Relaxed structures from a DFT study of WCl6 adsorbed on TiN(111), with a full layer of NH in the places of the next N

They can include metastable forms and reference structures, such as a clean host or a free molecule. Learned potentials proposed many of the starting structures, and made any amorphous part.

A slab (Cl6H12N48O12Ti48W), relaxed in r2SCAN+rVV10 with the first 48 atoms held:
127
Lattice="10.3475 0 0 -5.1737 8.9612 0 0 0 31" pbc="T T F"
O 1.725 0 5
O 6.898 0 5
O -0.862 1.494 5
O 4.311 1.494 5
O 1.725 2.987 5
O 6.898 2.987 5
O -0.862 4.481 5
O 4.311 4.481 5
O -3.449 5.974 5
O 1.725 5.974 5
O -0.862 7.468 5
O 4.311 7.468 5
Ti 3.449 0 5.95
Ti 8.623 0 5.95
Ti 0.862 1.494 5.95
Ti 6.036 1.494 5.95
Ti -1.725 2.987 5.95
Ti 3.449 2.987 5.95
Ti 0.862 4.481 5.95
Ti 6.036 4.481 5.95
Ti -1.725 5.974 5.95
Ti 3.449 5.974 5.95
Ti -4.311 7.468 5.95
Ti 0.862 7.468 5.95
N 0 0 7.17
N 5.174 0 7.17
N 2.587 1.494 7.17
N 7.761 1.494 7.17
N 0 2.987 7.17
N 5.174 2.987 7.17
N -2.587 4.481 7.17
N 2.587 4.481 7.17
N 0 5.974 7.17
N 5.174 5.974 7.17
N -2.587 7.468 7.17
N 2.587 7.468 7.17
Ti 1.725 0 8.389
Ti 6.898 0 8.389
Ti -0.862 1.494 8.389
Ti 4.311 1.494 8.389
Ti 1.725 2.987 8.389
Ti 6.898 2.987 8.389
Ti -0.862 4.481 8.389
Ti 4.311 4.481 8.389
Ti -3.449 5.974 8.389
Ti 1.725 5.974 8.389
Ti -0.862 7.468 8.389
Ti 4.311 7.468 8.389
N 3.45 0.002 9.609
N 8.622 0.001 9.609
N 0.863 1.495 9.61
N 6.036 1.494 9.611
N -1.724 2.987 9.611
N 3.45 2.989 9.61
N 0.863 4.481 9.611
N 6.037 4.48 9.609
N -1.724 5.974 9.61
N 3.448 5.975 9.61
N -4.311 7.468 9.607
N 0.861 7.468 9.611
Ti 0.001 0.001 10.823
Ti 5.173 0.002 10.832
Ti 2.59 1.498 10.829
Ti 7.762 1.494 10.833
Ti 0.001 2.989 10.833
Ti 5.175 2.99 10.832
Ti -2.585 4.478 10.83
Ti 2.587 4.482 10.833
Ti 0.001 5.975 10.833
Ti 5.175 5.976 10.823
Ti -2.586 7.47 10.823
Ti 2.584 7.47 10.83
N 1.725 0 12.041
N -0.862 1.494 12.049
N 4.312 4.481 12.049
N -3.449 5.975 12.041
N -0.861 7.469 12.049
N 4.312 7.469 12.041
N 6.898 0 12.053
N 4.312 1.495 12.052
N 1.726 2.989 12.053
N 6.899 2.987 12.052
N -0.861 4.481 12.053
N 1.724 5.975 12.053
Ti 3.451 0 13.293
Ti 8.631 0.006 13.294
Ti 0.861 1.496 13.287
Ti 6.039 1.498 13.297
Ti -1.725 3 13.302
Ti 3.447 2.985 13.302
Ti 0.865 4.486 13.302
Ti 6.035 4.489 13.294
Ti -1.722 5.984 13.287
Ti 3.456 5.977 13.287
Ti -4.308 7.473 13.286
Ti 0.873 7.472 13.302
N 2.586 1.492 14.343
N -2.587 4.484 14.343
N 5.18 5.975 14.336
N -2.589 7.473 14.336
N 2.591 7.469 14.343
N 5.172 8.958 14.337
N 5.174 0 14.353
N 7.762 1.495 14.353
N 0 2.986 14.354
N 5.174 2.99 14.353
N 2.59 4.483 14.354
N -0.001 5.977 14.354
H 2.544 1.415 15.357
H 7.78 1.469 15.369
H 0.009 2.941 15.369
H 5.174 3.01 15.369
H 2.612 4.504 15.37
H 7.714 4.547 15.358
H -0.046 5.978 15.369
H 5.172 6.036 15.356
H -2.647 7.43 15.356
H 2.667 7.462 15.358
H -5.12 8.919 15.357
H -0.032 8.945 15.369
Cl 1.477 0.306 17.337
Cl -3.029 6.041 17.337
Cl 4.187 7.077 17.334
W -4.298 7.461 18.773
Cl 5.449 5.647 20.007
Cl -2.429 7.845 20.012
Cl 4.78 8.886 20.01

A slab (Cl6H12N48O12Ti48W), relaxed in r2SCAN+rVV10 with the first 48 atoms held:
127
Lattice="10.3475 0 0 -5.1737 8.9612 0 0 0 31" pbc="T T F"
O 1.725 0 5
O 6.898 0 5
O -0.862 1.494 5
O 4.311 1.494 5
O 1.725 2.987 5
O 6.898 2.987 5
O -0.862 4.481 5
O 4.311 4.481 5
O -3.449 5.974 5
O 1.725 5.974 5
O -0.862 7.468 5
O 4.311 7.468 5
Ti 3.449 0 5.95
Ti 8.623 0 5.95
Ti 0.862 1.494 5.95
Ti 6.036 1.494 5.95
Ti -1.725 2.987 5.95
Ti 3.449 2.987 5.95
Ti 0.862 4.481 5.95
Ti 6.036 4.481 5.95
Ti -1.725 5.974 5.95
Ti 3.449 5.974 5.95
Ti -4.311 7.468 5.95
Ti 0.862 7.468 5.95
N 0 0 7.17
N 5.174 0 7.17
N 2.587 1.494 7.17
N 7.761 1.494 7.17
N 0 2.987 7.17
N 5.174 2.987 7.17
N -2.587 4.481 7.17
N 2.587 4.481 7.17
N 0 5.974 7.17
N 5.174 5.974 7.17
N -2.587 7.468 7.17
N 2.587 7.468 7.17
Ti 1.725 0 8.389
Ti 6.898 0 8.389
Ti -0.862 1.494 8.389
Ti 4.311 1.494 8.389
Ti 1.725 2.987 8.389
Ti 6.898 2.987 8.389
Ti -0.862 4.481 8.389
Ti 4.311 4.481 8.389
Ti -3.449 5.974 8.389
Ti 1.725 5.974 8.389
Ti -0.862 7.468 8.389
Ti 4.311 7.468 8.389
N 3.451 0.002 9.61
N 8.623 0 9.611
N 0.863 1.494 9.61
N 6.037 1.494 9.611
N -1.724 2.986 9.61
N 3.449 2.988 9.611
N 0.863 4.481 9.611
N 6.036 4.481 9.608
N -1.724 5.975 9.608
N 3.448 5.975 9.61
N -4.311 7.469 9.608
N 0.863 7.469 9.611
Ti 0.001 0.001 10.83
Ti 5.175 0.004 10.833
Ti 2.589 1.496 10.832
Ti 7.763 1.493 10.833
Ti 0.001 2.986 10.833
Ti 5.175 2.989 10.829
Ti -2.585 4.481 10.823
Ti 2.586 4.483 10.833
Ti 0 5.976 10.829
Ti 5.173 5.976 10.823
Ti -2.585 7.471 10.823
Ti 2.585 7.469 10.834
N 1.725 0.001 12.046
N 6.899 2.986 12.047
N -0.862 4.481 12.046
N 4.311 4.481 12.047
N -3.449 5.975 12.037
N -0.861 7.469 12.047
N 4.311 7.469 12.047
N 6.899 0.001 12.055
N -0.863 1.495 12.053
N 4.312 1.494 12.053
N 1.725 2.988 12.053
N 1.726 5.975 12.053
Ti 8.627 0.011 13.301
Ti 0.86 1.501 13.297
Ti 6.033 1.496 13.301
Ti -1.727 3.002 13.296
Ti 3.452 2.986 13.297
Ti 0.87 4.489 13.297
Ti 6.039 4.486 13.283
Ti -1.722 5.979 13.284
Ti 3.463 5.979 13.297
Ti -4.308 7.473 13.283
Ti 0.87 7.469 13.3
Ti -1.728 8.957 13.296
N 0 0.004 14.342
N 5.173 2.987 14.343
N -2.584 4.487 14.336
N 0.003 5.975 14.342
N 5.178 5.971 14.337
N -2.592 7.467 14.336
N 2.585 1.492 14.352
N 7.758 1.5 14.354
N 0 2.993 14.352
N 2.592 4.481 14.352
N 2.593 7.469 14.354
N -0.003 8.957 14.354
H 2.581 1.458 15.368
H 7.75 1.521 15.37
H -0.027 2.997 15.368
H 5.207 3.057 15.358
H 2.609 4.486 15.368
H 7.701 4.519 15.356
H -0.09 5.963 15.356
H 5.237 5.992 15.357
H -2.6 7.394 15.355
H 2.616 7.451 15.37
H -5.128 8.884 15.356
H -0.031 8.931 15.37
Cl 6.282 4.186 17.342
Cl -1.572 6.338 17.344
Cl 5.668 7.42 17.345
W -3.439 5.979 18.783
Cl -2.19 4.532 20.016
Cl 5.033 5.619 20.019
Cl -2.812 7.781 20.022

A slab (Cl6H12N48O12Ti48W, net moment 1 μB), relaxed in r2SCAN+rVV10 with the first 48 atoms held:
127
Lattice="10.3475 0 0 -5.1737 8.9612 0 0 0 31" pbc="T T F"
O 1.725 0 5
O 6.898 0 5
O -0.862 1.494 5
O 4.311 1.494 5
O 1.725 2.987 5
O 6.898 2.987 5
O -0.862 4.481 5
O 4.311 4.481 5
O -3.449 5.974 5
O 1.725 5.974 5
O -0.862 7.468 5
O 4.311 7.468 5
Ti 3.449 0 5.95
Ti 8.623 0 5.95
Ti 0.862 1.494 5.95
Ti 6.036 1.494 5.95
Ti -1.725 2.987 5.95
Ti 3.449 2.987 5.95
Ti 0.862 4.481 5.95
Ti 6.036 4.481 5.95
Ti -1.725 5.974 5.95
Ti 3.449 5.974 5.95
Ti -4.311 7.468 5.95
Ti 0.862 7.468 5.95
N 0 0 7.17
N 5.174 0 7.17
N 2.587 1.494 7.17
N 7.761 1.494 7.17
N 0 2.987 7.17
N 5.174 2.987 7.17
N -2.587 4.481 7.17
N 2.587 4.481 7.17
N 0 5.974 7.17
N 5.174 5.974 7.17
N -2.587 7.468 7.17
N 2.587 7.468 7.17
Ti 1.725 0 8.389
Ti 6.898 0 8.389
Ti -0.862 1.494 8.389
Ti 4.311 1.494 8.389
Ti 1.725 2.987 8.389
Ti 6.898 2.987 8.389
Ti -0.862 4.481 8.389
Ti 4.311 4.481 8.389
Ti -3.449 5.974 8.389
Ti 1.725 5.974 8.389
Ti -0.862 7.468 8.389
Ti 4.311 7.468 8.389
N 3.448 0.001 9.607
N 8.624 0.001 9.61
N 0.861 1.494 9.611
N 6.037 1.496 9.607
N -1.724 2.989 9.611
N 3.449 2.988 9.61
N 0.863 4.48 9.611
N 6.037 4.482 9.611
N -1.725 5.974 9.61
N 3.45 5.974 9.611
N -4.313 7.468 9.611
N 0.863 7.467 9.607
Ti -0.002 0.002 10.835
Ti 5.175 0.002 10.815
Ti 2.586 1.495 10.827
Ti 7.762 1.497 10.826
Ti 0.001 2.989 10.835
Ti 5.176 2.989 10.826
Ti -2.584 4.485 10.834
Ti 2.589 4.479 10.834
Ti 0.002 5.975 10.825
Ti 5.174 5.975 10.835
Ti -2.588 7.47 10.827
Ti 2.588 7.468 10.826
N 1.724 0.001 12.048
N 6.9 0.001 12.038
N 4.312 1.495 12.039
N 6.899 2.989 12.047
N 1.726 5.973 12.046
N -0.863 7.468 12.038
N -0.862 1.494 12.054
N 1.725 2.988 12.054
N -0.862 4.481 12.054
N 4.311 4.481 12.054
N -3.448 5.974 12.054
N 4.312 7.469 12.054
Ti 3.459 0.006 13.278
Ti 8.631 0.004 13.302
Ti 0.877 1.501 13.303
Ti 6.035 1.493 13.279
Ti 3.449 2.999 13.302
Ti 8.622 2.98 13.302
Ti 0.858 4.495 13.302
Ti 6.032 4.477 13.302
Ti -1.723 5.974 13.303
Ti 3.448 5.992 13.303
Ti -4.296 7.471 13.302
Ti 0.862 7.479 13.274
N 5.175 0 14.325
N 2.593 1.497 14.343
N 7.761 1.489 14.341
N 5.17 2.985 14.343
N -0.003 5.979 14.34
N -2.58 7.467 14.342
N 2.587 7.474 14.34
N 0.009 0.001 14.354
N 0 2.988 14.352
N 2.583 4.49 14.354
N 7.757 4.475 14.353
N 5.175 5.975 14.352
H -0.002 8.947 15.347
H 2.673 1.412 15.357
H 7.64 1.45 15.355
H 5.195 2.868 15.356
H -0.003 2.986 15.368
H 2.576 4.489 15.371
H 7.755 4.467 15.37
H 5.167 5.969 15.368
H 0.037 6.095 15.355
H -2.498 7.543 15.357
H 2.452 7.493 15.353
H 5.175 8.954 15.37
Cl 6.132 1.615 17.287
Cl 1.008 7.223 17.282
Cl -1.864 8.949 17.288
W 0.047 8.895 18.744
Cl -0.957 7.228 19.907
Cl 1.996 8.926 19.904
Cl 4.291 1.551 20.064

A slab (Cl6H12N48O12Ti48W, net moment 0.9 μB), relaxed in rev-vdW-DF2 with the first 48 atoms held:
127
Lattice="10.362 0 0 -5.181 8.9737 0 0 0 31.0434" pbc="T T F"
O 1.727 0 5.007
O 6.908 0 5.007
O -0.863 1.496 5.007
O 4.317 1.496 5.007
O 1.727 2.991 5.007
O 6.908 2.991 5.007
O -0.863 4.487 5.007
O 4.317 4.487 5.007
O -3.454 5.982 5.007
O 1.727 5.982 5.007
O -0.863 7.479 5.007
O 4.317 7.479 5.007
Ti 3.454 0 5.958
Ti 8.635 0 5.958
Ti 0.863 1.496 5.958
Ti 6.045 1.496 5.958
Ti -1.727 2.991 5.958
Ti 3.454 2.991 5.958
Ti 0.863 4.487 5.958
Ti 6.045 4.487 5.958
Ti -1.727 5.982 5.958
Ti 3.454 5.982 5.958
Ti -4.317 7.479 5.958
Ti 0.863 7.479 5.958
N 0 0 7.18
N 5.181 0 7.18
N 2.591 1.496 7.18
N 7.772 1.496 7.18
N 0 2.991 7.18
N 5.181 2.991 7.18
N -2.591 4.487 7.18
N 2.591 4.487 7.18
N 0 5.982 7.18
N 5.181 5.982 7.18
N -2.591 7.479 7.18
N 2.591 7.479 7.18
Ti 1.727 0 8.401
Ti 6.908 0 8.401
Ti -0.863 1.496 8.401
Ti 4.317 1.496 8.401
Ti 1.727 2.991 8.401
Ti 6.908 2.991 8.401
Ti -0.863 4.487 8.401
Ti 4.317 4.487 8.401
Ti -3.454 5.982 8.401
Ti 1.727 5.982 8.401
Ti -0.863 7.479 8.401
Ti 4.317 7.479 8.401
N 3.453 0.001 9.62
N 8.636 0.001 9.623
N 0.863 1.496 9.624
N 6.046 1.498 9.62
N -1.726 2.993 9.624
N 3.454 2.993 9.623
N 0.865 4.486 9.624
N 6.045 4.489 9.624
N -1.727 5.983 9.623
N 3.455 5.982 9.624
N -4.318 7.479 9.624
N 0.865 7.478 9.62
Ti 5.182 0.002 10.832
Ti 2.59 1.497 10.843
Ti 7.773 1.499 10.842
Ti 5.183 2.994 10.842
Ti -2.588 4.491 10.849
Ti 0.002 5.983 10.843
Ti -2.591 7.48 10.843
Ti 2.592 7.479 10.843
Ti -0.002 0.002 10.85
Ti 0.001 2.993 10.851
Ti 2.593 4.486 10.85
Ti 5.182 5.984 10.851
N 1.726 0.001 12.064
N 6.91 0.001 12.055
N -0.862 1.497 12.07
N 4.317 1.498 12.055
N 1.727 2.993 12.07
N 6.91 2.994 12.063
N -0.864 4.487 12.07
N 4.318 4.488 12.07
N -3.454 5.983 12.07
N 1.728 5.982 12.064
N -0.864 7.478 12.055
N 4.319 7.479 12.07
Ti 3.463 0.004 13.289
Ti 8.642 0.004 13.314
Ti 0.878 1.502 13.317
Ti 6.043 1.493 13.289
Ti 3.454 2.999 13.315
Ti 8.634 2.984 13.316
Ti 0.859 4.5 13.317
Ti 6.039 4.482 13.316
Ti -1.727 5.982 13.315
Ti 3.452 5.998 13.317
Ti -4.304 7.481 13.317
Ti 0.862 7.488 13.289
N 0.009 0.001 14.38
N 5.182 0.001 14.353
N 2.596 1.498 14.37
N 7.771 1.491 14.369
N 0.001 2.993 14.379
N 5.178 2.988 14.369
N 2.587 4.495 14.381
N 7.768 4.481 14.38
N -0.003 5.988 14.369
N 5.182 5.984 14.379
N -2.584 7.478 14.369
N 2.59 7.485 14.369
H 2.672 1.414 15.393
H 7.66 1.459 15.392
H 5.206 2.876 15.393
H -0.003 2.987 15.405
H 2.586 4.486 15.406
H 7.766 4.477 15.406
H 5.178 5.977 15.405
H 0.023 6.088 15.394
H -2.51 7.549 15.394
H 2.478 7.508 15.392
H -0.004 8.968 15.383
H 5.181 8.969 15.406
Cl 6.15 1.658 17.362
Cl 0.967 7.309 17.361
Cl -1.907 8.971 17.363
W 0.011 8.97 18.807
Cl 4.233 1.659 20.048
Cl -0.949 7.307 20.047
Cl 1.933 8.969 20.044

A slab (Cl6H12N48O12Ti48W, net moment 0.9 μB), relaxed in vdW-DF2 with the first 48 atoms held:
127
Lattice="10.6041 0 0 -5.3021 9.1834 0 0 0 31.7688" pbc="T T F"
O 1.768 0 5.124
O 7.069 0 5.124
O -0.883 1.531 5.124
O 4.418 1.531 5.124
O 1.768 3.061 5.124
O 7.069 3.061 5.124
O -0.883 4.592 5.124
O 4.418 4.592 5.124
O -3.535 6.122 5.124
O 1.768 6.122 5.124
O -0.883 7.653 5.124
O 4.418 7.653 5.124
Ti 3.534 0 6.098
Ti 8.837 0 6.098
Ti 0.883 1.531 6.098
Ti 6.186 1.531 6.098
Ti -1.768 3.061 6.098
Ti 3.534 3.061 6.098
Ti 0.883 4.592 6.098
Ti 6.186 4.592 6.098
Ti -1.768 6.122 6.098
Ti 3.534 6.122 6.098
Ti -4.418 7.653 6.098
Ti 0.883 7.653 6.098
N 0 0 7.348
N 5.302 0 7.348
N 2.651 1.531 7.348
N 7.953 1.531 7.348
N 0 3.061 7.348
N 5.302 3.061 7.348
N -2.651 4.592 7.348
N 2.651 4.592 7.348
N 0 6.122 7.348
N 5.302 6.122 7.348
N -2.651 7.653 7.348
N 2.651 7.653 7.348
Ti 1.768 0 8.597
Ti 7.069 0 8.597
Ti -0.883 1.531 8.597
Ti 4.418 1.531 8.597
Ti 1.768 3.061 8.597
Ti 7.069 3.061 8.597
Ti -0.883 4.592 8.597
Ti 4.418 4.592 8.597
Ti -3.535 6.122 8.597
Ti 1.768 6.122 8.597
Ti -0.883 7.653 8.597
Ti 4.418 7.653 8.597
N 3.533 0.001 9.844
N 8.838 0.001 9.847
N 0.883 1.531 9.848
N 6.187 1.533 9.844
N -1.766 3.063 9.848
N 3.535 3.063 9.847
N 0.884 4.591 9.848
N 6.186 4.593 9.848
N -1.768 6.122 9.847
N 3.536 6.122 9.848
N -4.419 7.653 9.848
N 0.885 7.652 9.844
Ti -0.002 0.002 11.103
Ti 5.303 0.002 11.083
Ti 2.651 1.532 11.096
Ti 7.954 1.533 11.095
Ti 0.001 3.063 11.103
Ti 5.304 3.064 11.095
Ti -2.648 4.596 11.103
Ti 2.653 4.591 11.103
Ti 0.002 6.123 11.095
Ti 5.303 6.124 11.103
Ti -2.651 7.655 11.095
Ti 2.652 7.653 11.095
N 1.766 0.001 12.342
N 7.071 0.001 12.333
N -0.883 1.531 12.348
N 4.418 1.532 12.333
N 1.768 3.062 12.348
N 7.071 3.063 12.341
N -0.884 4.593 12.348
N 4.419 4.592 12.348
N -3.534 6.123 12.348
N 1.768 6.121 12.342
N -0.884 7.652 12.333
N 4.419 7.654 12.348
Ti 3.544 0.004 13.605
Ti 8.846 0.004 13.633
Ti 0.898 1.538 13.633
Ti 6.185 1.529 13.605
Ti 3.534 3.071 13.633
Ti 8.836 3.054 13.632
Ti 0.878 4.605 13.632
Ti 6.18 4.587 13.632
Ti -1.768 6.121 13.633
Ti 3.534 6.139 13.633
Ti -4.404 7.655 13.632
Ti 0.883 7.663 13.605
N 0.008 0.001 14.694
N 5.303 0.001 14.661
N 2.657 1.533 14.682
N 7.952 1.526 14.681
N 0 3.062 14.693
N 5.299 3.058 14.682
N 2.648 4.599 14.694
N 7.95 4.586 14.694
N -0.003 6.127 14.681
N 5.303 6.123 14.693
N -2.645 7.652 14.682
N 2.65 7.659 14.681
H 2.717 1.463 15.701
H 7.862 1.503 15.701
H 5.324 2.969 15.701
H -0.002 3.059 15.713
H 2.646 4.596 15.715
H 7.947 4.582 15.715
H 5.301 6.119 15.713
H 0.021 6.209 15.701
H -2.586 7.714 15.701
H 2.56 7.676 15.701
H -5.296 9.18 15.715
H -0.002 9.181 15.684
Cl 6.288 1.693 17.75
Cl 0.988 7.476 17.748
Cl -1.958 9.175 17.751
W 0.006 9.175 19.231
Cl 4.329 1.686 20.495
Cl -0.972 7.478 20.492
Cl 1.966 9.175 20.49
